Relaxed structures: amorphous Si62B17Y11Al10 oxynitride with 20% N

A learned potential made each cell by melting and quenching, and DFT then relaxed it at 0 K.

A cell of the glass, with its volume free (Al4B6N12O49Si23Y4), relaxed in r2SCAN+rVV10:
98
Lattice="10.7908 0 0 0 10.7908 0 0 0 10.7908" pbc="T T T"
Si 7.129 10.325 0.093
O 8.056 4.717 0.153
N 0.678 6.753 0.151
N 4.112 3.319 0.534
O 1.465 10.139 0.516
O 8.841 2.247 0.611
Si 2.527 4.006 0.607
Si 9.681 0.87 0.728
N 2.893 5.689 0.713
O 8.598 10.437 0.784
O 5.811 0.022 0.879
Si 10.115 7.531 0.87
B 1.644 6.313 1.116
O 5.739 6.26 1.148
Y 3.689 9.69 1.061
Al 7.066 5.227 1.552
O 9.149 6.415 1.624
Si 4.221 6.199 1.691
O 6.416 3.631 1.863
O 10.618 0.596 2.032
Si 0.793 10.055 2.013
Si 4.851 3.37 2.084
O 1.844 3.616 2.082
N 10.703 8.574 2.127
O 3.716 7.628 2.255
N 1.228 6.228 2.532
Al 5.707 0.517 2.597
O 7.352 1.054 2.86
O 4.385 4.872 2.854
O 2.115 9.949 2.912
N 4.604 2.033 3.1
Si 1.132 4.614 3.141
Si 9.287 5.669 3.104
O 4.749 9.967 3.059
O 10.28 4.376 3.206
O 7.733 5.283 3.275
Si 0.464 7.524 3.42
O 9.854 6.835 4.047
O 5.804 7.181 4.109
Y 3.548 8.668 4.199
Si 7.386 1.527 4.372
O 1.799 4.396 4.629
Si 5.05 1.995 4.724
Y 5.886 5.082 4.657
O 6.518 2.949 4.8
N 1.32 7.919 4.802
O 8.866 1.53 4.92
O 6.017 0.677 4.966
Si 6.521 7.742 5.439
O 7.936 8.511 5.443
B 0.573 7.214 5.784
O 4.028 2.411 5.874
B 1.571 4.739 5.937
O 5.265 8.699 5.945
O 9.816 10.181 6.202
N 0.761 5.829 6.318
O 6.674 6.349 6.347
Si 9.31 0.93 6.371
Si 9.091 8.786 6.617
O 4.737 4.742 6.763
N 10.265 7.574 6.764
O 10.298 1.94 7.037
O 2.156 3.933 6.962
O 7.816 0.802 7.075
Si 3.756 3.469 7.107
B 10.696 6.333 7.391
O 3.213 8.958 7.42
Si 4.828 8.856 7.534
Al 5.8 5.924 7.94
N 8.122 9.056 8.039
O 5.597 10.22 7.972
Si 7.196 10.529 8.099
O 5.247 7.519 8.265
O 1.783 1.449 8.524
Y 0.319 3.163 8.531
N 3.978 2.678 8.64
O 1.728 7.119 8.727
N 10.522 5.781 8.75
Si 2.41 8.601 8.83
O 7.631 6.497 8.914
O 1.228 9.72 8.885
O 8.833 3.557 9.04
B 3.025 1.679 9.101
O 5.459 4.85 9.263
Al 8.85 5.328 9.413
Si 7.924 8.047 9.4
O 7.38 0.41 9.547
B 0.755 6.534 9.501
Si 1.388 0.245 9.843
Si 5.02 3.424 9.845
O 3.468 8.69 10.011
O 6.455 2.672 10.101
O 3.041 0.799 10.19
O 10.694 0.974 10.189
O 1.507 3.647 10.243
O 9.267 7.95 10.34
Si 7.961 3.132 10.391
O 6.861 8.781 10.399

A cell of the glass, with its volume free (Al4B7N13O51Si24Y4), relaxed in r2SCAN+rVV10:
103
Lattice="10.8633 0 0 0 10.8633 0 0 0 10.8633" pbc="T T T"
O 2.72 3.508 0.138
N 6.424 6.021 0.335
Si 7.398 7.407 0.293
O 5.128 10.183 0.258
Si 6.742 4.344 0.549
O 5.365 3.467 0.688
N 2.031 7.855 0.653
B 3.421 7.33 0.9
Si 1.94 9.551 0.943
O 3.919 1.353 1.042
O 0.443 4.376 0.992
Si 3.901 3.021 1.119
N 0.401 10.372 1.116
O 7.608 8.412 1.63
O 7.323 4.18 2.066
O 3.684 6.844 2.125
O 0.597 2.039 2.238
N 2.925 9.814 2.333
Si 0.319 3.626 2.411
O 8.756 6.312 2.374
O 6.92 1.209 2.456
Si 0.083 0.52 2.557
Y 5.23 10.787 2.618
O 3.547 3.293 2.672
Si 8.586 7.857 2.813
O 9.68 3.815 2.907
Si 8.456 4.845 2.968
O 9.422 0.488 3.132
O 10.089 8.451 3.061
Al 3.349 8.152 3.209
B 2.51 10.648 3.472
N 1.256 4.397 3.616
O 1.158 0.031 3.702
Si 7.956 1.065 3.671
O 5.038 8.674 3.666
Si 2.837 3.895 4.006
O 1.86 7.995 4.091
O 10.684 6.286 4.237
Si 0.276 7.868 4.209
O 7.731 8.031 4.204
O 3.518 0.238 4.292
O 6.999 10.797 4.542
O 8.182 5.041 4.56
B 0.41 5.074 4.584
O 3.706 5.142 4.59
Si 6.151 8.044 4.687
O 8.211 2.193 4.781
O 5.833 6.508 4.918
O 5.898 3.751 5.139
O 2.659 2.863 5.223
Si 5.116 5.131 5.393
Al 7.603 3.638 5.491
N 10.54 8.321 5.723
O 0.021 4.666 5.824
O 6.077 8.964 6.034
Si 6.739 10.456 6.131
Y 9.227 6.264 6.261
Y 3.378 1.251 6.402
B 10.63 9.411 6.428
O 5.662 0.694 6.829
O 2.198 5.968 6.913
O 5.106 5.335 6.991
O 8.071 10.48 6.981
O 1.278 1.56 7.119
O 8.191 4.256 7.08
O 10.761 10.457 7.142
Y 1.502 3.759 7.185
O 2.261 10.373 7.636
B 1.017 0.354 7.748
O 3.568 3.353 7.667
B 2.422 6.91 7.685
O 9.017 7.516 7.974
O 6.061 3.009 8.174
Si 4.765 4.302 8.208
Si 5.679 1.371 8.434
O 9.118 1.976 8.443
Al 8.409 0.185 8.573
Al 7.839 3.367 8.57
N 2.437 7.854 8.639
O 4.603 9.308 8.684
Si 2.971 9.481 8.799
N 4.196 1.171 9.08
O 0.5 0.635 9.186
O 6.932 0.793 9.209
N 0.498 3.449 9.274
Si 10.456 2.102 9.425
Si 9.434 8.146 9.387
N 4.698 5.206 9.544
O 0.161 7.995 9.65
N 9.282 9.857 9.683
O 1.623 5.683 9.908
Si 1.516 7.272 10.026
O 6.751 8.419 10.023
Si 5.206 8.821 10.139
O 7.721 3.81 10.231
N 2.649 10.182 10.346
B 5.165 6.152 10.408
Si 3.968 0.435 10.526
Si 1.329 4.207 10.523
Si 10.409 10.76 10.549
O 8.879 7.176 10.579
N 4.417 7.45 10.727
O 9.876 1.443 10.821

A cell of the glass, with its volume free (Al4B6N12O49Si23Y4), relaxed in r2SCAN+rVV10:
98
Lattice="10.6968 0 0 0 10.6968 0 0 0 10.6968" pbc="T T T"
B 1.04 3.95 0.198
Si 3.727 4.648 0.25
O 4.272 7.977 0.31
O 6.913 6.145 0.389
O 1.487 8.172 0.439
O 5.899 0.299 0.671
Si 10.642 7.745 0.67
O 4.538 3.487 1.039
O 9.561 8.885 1.107
N 3.507 0.855 1.207
O 9.031 4.93 1.184
B 4.753 0.001 1.381
O 3.138 5.626 1.413
O 0.831 4.294 1.492
O 6.761 8.46 1.516
Si 7.527 5.347 1.657
Si 5.176 8.197 1.676
Si 4.129 2.293 1.983
O 6.843 3.937 1.965
O 10.574 6.752 2.012
Si 10.329 5.138 2.137
O 4.57 9.649 2.224
O 4.81 6.977 2.671
O 5.477 1.925 2.811
Si 3.462 6.085 2.931
Y 1.966 0.255 3.135
O 2.956 2.528 3.121
O 7.614 6.179 3.084
Y 8.705 8.498 3.148
O 8.107 1.989 3.188
Si 6.75 2.892 3.194
O 1.015 9.076 3.236
O 0.162 1.734 3.269
O 10.195 4.571 3.618
O 2.099 6.685 3.579
Si 9.367 1.25 3.869
O 3.884 4.824 3.885
O 9.291 10.402 4.008
Si 1.162 7.837 4.246
Al 0.283 3.22 4.326
O 7.089 8.88 4.407
Si 3.288 3.438 4.524
N 6.536 3.804 4.626
Al 7.215 5.508 4.709
O 10.367 7.282 4.712
O 4.101 7.853 4.829
O 6.035 0.267 5.001
N 3.268 10.615 4.981
O 9.663 2.196 5.286
N 1.79 3.501 5.283
B 6.657 9.746 5.316
N 4.485 2.554 5.375
Si 4.583 0.847 5.571
O 8.633 5.505 5.639
B 5.756 3.233 5.691
O 1.754 8.408 5.658
Si 3.246 9.056 5.657
O 6.324 6.758 5.975
Si 9.766 6.541 6.083
Si 4.658 7.164 6.193
B 1.649 3.392 6.729
O 4.025 5.843 6.754
O 8.86 7.719 6.819
N 6.725 9.342 6.75
Si 9.783 2.09 6.955
O 6.152 3.254 7.007
Si 7.276 7.759 7.024
N 4.165 8.601 7.098
O 4.741 0.505 7.169
O 10.695 5.865 7.171
N 0.66 2.427 7.307
O 9.125 0.75 7.547
O 8.783 3.255 7.549
Si 5.301 9.746 7.603
N 2.33 3.966 7.856
Si 7.254 3.086 8.161
Al 3.228 5.54 8.29
O 6.901 7.147 8.532
B 8.295 0.574 8.654
Si 1.37 2.921 8.841
Y 9.612 5.179 8.925
N 7.188 1.552 8.966
O 7.317 4.437 9.065
O 2.613 7.079 9.053
O 5.755 9.856 9.168
O 8.421 10.211 9.43
O 4.465 1.415 9.547
Al 6.196 5.718 9.523
O 1.847 1.5 9.575
N 4.503 5.206 9.603
Si 5.909 0.704 9.758
N 0.16 3.644 9.845
O 2.947 9.824 9.817
Si 3.11 0.713 10.135
O 9.858 7.048 10.107
Si 2.841 8.193 10.18
Y 7.889 8.429 10.344
O 2.378 3.816 10.518

A cell of the glass, with its volume free (Al3B7N13O51Si24Y5), relaxed in r2SCAN+rVV10:
103
Lattice="11.0978 0 0 0 11.0978 0 0 0 11.0978" pbc="T T T"
O 3.88 4.257 0.012
Si 4.641 7.239 0.105
O 9.054 3.666 0.248
Si 7.945 4.848 0.235
Si 10.484 9.152 0.451
Si 2.546 4.969 0.599
O 3.065 6.69 0.656
N 0.814 8.212 0.97
O 6.834 9.955 1.025
O 5.571 6.672 1.238
B 9.791 3.231 1.343
N 9.391 8.702 1.588
O 9.585 1.983 1.8
O 7.919 5.383 1.765
Y 9.954 6.553 1.781
O 10.718 4.138 1.889
N 2.105 4.3 2.026
Al 7.959 9.528 2.297
Si 1.493 8.662 2.496
O 3.154 8.578 2.569
B 0.843 4.1 2.69
Y 6.283 6.005 3.09
O 0.89 10.029 3.058
O 8.465 10.974 3.126
Si 9.003 1.371 3.231
O 7.172 8.234 3.346
O 7.664 2.339 3.451
O 1.377 7.276 3.451
O 3.94 6.089 3.723
O 5.73 3.788 3.78
O 9.598 6.506 3.758
Si 3.014 7.416 3.773
Y 3.279 3.979 4.019
N 0.889 3.964 4.103
B 6.731 2.939 4.243
Al 0.647 0.12 4.281
N 10.388 1.424 4.266
O 1.815 1.538 4.574
Si 0.428 2.554 4.841
O 8.806 4.246 5.048
Si 7.046 8.301 4.981
Si 9.058 5.865 5.07
O 3.171 8.243 5.139
B 4.184 9.171 5.307
N 7.465 6.586 5.413
N 5.55 8.847 5.419
O 6.849 2.731 5.646
O 8.243 9.191 5.61
O 3.812 10.466 5.712
O 1.059 10.622 5.942
O 3.339 3.399 6.236
Si 8.041 3.575 6.336
O 10.101 5.961 6.292
B 8.42 10.284 6.432
O 9.714 10.743 6.499
Y 2.714 1.024 6.562
O 0.482 2.559 6.558
B 7.049 6.09 6.723
O 10.972 8.372 6.653
Si 11.046 9.949 6.894
O 3.945 5.875 7.149
O 7.407 4.836 7.175
N 7.452 10.885 7.238
O 9.058 2.743 7.287
Y 5.381 10.207 7.258
O 4.797 1.327 7.412
Si 10.425 7.064 7.394
Si 3.586 4.33 7.53
O 6.316 6.899 7.537
Si 10.577 2.732 7.861
Si 4.809 6.881 8.11
O 4.267 8.402 8.069
O 9.01 7.308 8.18
O 0.509 6.478 8.311
O 2.235 4.364 8.447
O 0.172 10.204 8.473
Si 5.363 2.196 8.633
N 4.873 3.806 8.583
O 10.801 4.079 8.727
Si 7.534 0.384 8.782
O 6.925 1.912 8.936
N 3.076 10.842 8.88
O 10.953 1.58 8.956
Si 0.914 5.101 9.031
Al 3.409 9.151 9.439
Si 10.532 0.104 9.515
O 6.31 10.608 9.538
O 8.912 0.134 9.558
B 3.722 0.643 9.568
N 4.794 6.319 9.73
O 2.075 8.122 9.692
Si 8.699 7.549 9.756
O 4.469 1.606 9.995
O 7.323 8.32 10.043
Si 5.07 4.677 10.053
O 10.077 8.305 10.179
O 8.677 6.109 10.548
O 6.539 4.374 10.69
N 1.244 5.58 10.659
Si 6.299 9.446 10.732
N 4.68 8.864 10.774
Si 1.658 7.261 10.93
O 10.934 10.65 10.999

A cell of the glass, with its volume free (Al4B6N12O49Si23Y4), relaxed in r2SCAN+rVV10:
98
Lattice="10.7578 0 0 0 10.7578 0 0 0 10.7578" pbc="T T T"
Al 10.332 0.318 0.025
N 6.833 10.55 0.011
O 4.655 1.018 0.127
O 9.426 9.58 0.081
O 8.913 1.463 0.192
O 0.639 1.993 0.374
Si 7.931 9.22 0.445
Si 5.227 2.626 0.522
Si 2.912 4.363 0.508
O 4.83 7.583 0.6
B 5.576 10.689 0.627
Y 9.555 3.52 1.004
O 9.887 5.893 1.265
O 0.625 0.008 1.577
N 3.028 5.752 1.594
O 5.139 10.033 1.69
N 2.384 3.358 1.827
O 7.687 4.238 1.81
Si 4.428 6.646 1.859
Y 7.768 6.605 1.868
O 7.69 8.708 1.943
Si 1.332 1.899 2.028
O 5.687 5.632 2.135
N 5.26 2.81 2.177
O 2.752 9.38 2.246
O 0.527 8.038 2.39
Si 6.286 4.085 2.641
Si 10.667 6.523 2.566
Si 1.164 9.547 2.569
O 10.74 2.609 2.719
Si 4.251 9.326 2.833
Si 2.331 4.793 2.857
O 4.497 7.726 3.07
N 2.438 1.333 3.254
Al 3.812 2.584 3.346
N 0.814 5.311 3.353
O 9.281 6.744 3.49
O 3.385 4.301 4.017
Al 0.003 3.775 4.116
O 4.73 10.013 4.228
N 1.116 10.197 4.165
B 2.141 0.445 4.344
N 6.453 4.232 4.271
O 9.117 3.869 4.502
O 4.693 2.046 4.84
Si 8.955 7.489 4.923
O 7.401 7.819 5.007
O 9.983 8.694 4.964
Si 7.706 3.582 5.189
Si 4.543 0.512 5.326
O 0.996 3.276 5.438
O 1.824 7.976 5.443
Si 0.684 9.173 5.445
O 2.906 0.39 5.533
O 7.532 2.092 5.734
Y 4.804 4.591 5.719
O 4.366 6.858 5.905
O 9.489 6.412 6.036
O 5.741 0.06 6.404
O 7.484 4.602 6.514
Si 3.005 7.593 6.465
Y 5.984 8.451 6.492
O 10.295 1.452 6.66
Si 0.355 2.825 6.822
Al 7.375 0.847 6.902
O 0.501 9.774 6.925
Si 8.499 5.713 7.072
O 8.615 10.336 7.119
O 3.663 8.936 7.17
O 10.059 4.029 7.321
Si 10.139 0.063 7.522
O 2.358 6.633 7.615
O 7.486 7.002 7.606
O 4.733 4.165 7.78
O 1.397 2.699 8.04
O 7.448 1.415 8.536
B 9.778 4.279 8.652
B 3.766 9.067 8.656
N 8.915 5.43 8.757
O 5.223 8.472 8.841
B 2.844 6.921 8.868
O 10.594 0.4 9.039
O 3.747 10.409 9.131
Si 4.75 4.842 9.201
Si 7.648 6.452 9.195
O 2.847 8.204 9.337
O 3.541 5.95 9.528
O 10.258 3.479 9.627
N 6.086 5.855 9.566
Si 1.26 2.702 9.665
B 3.553 0.737 9.852
O 2.626 1.674 9.877
Si 5.705 7.479 10.035
Si 7.525 1.265 10.107
O 1.741 4.2 10.173
N 7.437 7.74 10.326
N 4.363 3.838 10.532
O 6.688 2.567 10.629

A cell of the glass, with its volume free (Al4B7N13O51Si24Y4), relaxed in r2SCAN+rVV10:
103
Lattice="10.9417 0 0 0 10.9417 0 0 0 10.9417" pbc="T T T"
O 8.567 3.976 0.144
O 9.54 10.473 0.057
O 1.815 1.128 0.176
O 0.124 3.042 0.26
O 6.924 0.549 0.492
O 6.121 4.528 0.52
O 3.515 4.718 0.471
Si 9.888 7.188 0.6
O 10.531 5.676 0.67
Si 10.069 4.114 0.819
Si 4.875 5.531 0.766
B 3.464 9.514 0.951
O 8.361 7.112 1.18
N 2.017 9.646 1.194
Si 7.434 4.051 1.332
N 10.688 8.392 1.52
Si 1.626 0.367 1.636
Si 9.929 9.962 1.558
O 4.324 10.175 1.735
Si 6.49 1.208 1.897
O 7.248 2.633 2.017
O 0.038 0.193 2.063
O 4.717 6.289 2.162
Si 1.281 8.44 2.227
O 4.938 1.544 2.28
O 9.956 3.493 2.338
O 2.084 7.022 2.269
N 7.916 5.118 2.545
B 7.986 6.59 2.454
O 8.806 9.839 2.65
Si 4.013 0.37 2.947
N 2.392 0.857 3.017
Si 3.48 6.755 3.127
O 6.888 0.384 3.23
Si 9.166 4.368 3.451
O 7.772 7.295 3.548
O 3.756 8.248 3.626
O 10.269 5.513 3.806
O 0.981 9.08 3.754
Si 8.133 10.595 3.903
O 9.217 0.878 4.324
O 3.362 5.629 4.255
O 4.471 10.598 4.347
Y 0.708 0.632 4.673
N 8.717 3.541 4.854
B 0.545 8.547 4.97
Si 4.167 9.114 4.959
O 0.558 7.226 5.21
O 7.898 9.689 5.156
Si 0.007 5.712 5.255
Si 8.77 1.96 5.494
O 1.292 4.769 5.57
Y 7.449 7.683 5.602
Si 2.901 5.109 5.739
N 5.282 8.206 5.797
O 2.833 9.09 5.898
N 0.172 9.517 5.983
B 8.647 4.392 6.062
O 7.429 1.461 6.227
O 3.737 3.824 6.201
N 9.64 5.424 6.318
N 1.977 0.593 6.353
O 10.02 1.847 6.53
N 3.088 6.405 6.868
Si 1.782 9.829 6.89
O 7.787 4.099 7.032
Si 4.679 7.224 7.023
B 10.104 9.283 7.033
O 9.203 8.223 7.089
O 5.991 6.271 7.299
B 2.521 0.839 7.631
Si 6.837 1.315 7.742
Al 4.229 3.07 7.69
Si 9.923 5.326 8.028
O 1.459 8.406 8.006
N 5.971 10.863 7.989
O 5.926 2.639 8.059
O 0.479 5.989 8.111
Si 1.878 6.825 8.063
O 3.207 1.809 8.218
O 10.164 10.047 8.156
Al 9.839 2.104 8.264
O 4.463 8.101 8.415
O 2.257 10.561 8.398
O 9.962 3.824 8.607
B 6.607 9.87 8.558
Y 6.671 4.812 8.702
O 8.224 1.305 8.82
O 8.661 6.159 8.752
Al 8.782 7.989 8.837
O 4.305 4.38 8.909
O 0.268 1.441 9.161
N 7.499 9.216 9.339
O 1.943 3.619 9.63
N 2.642 6.466 9.587
Y 0.61 9.916 9.737
Si 4.007 7.521 9.838
Si 3.034 4.785 9.853
O 10.048 7.89 10.068
Si 1.133 2.335 10.203
Al 7.981 10.867 10.195
O 5.188 6.568 10.475
O 3.853 8.746 10.847
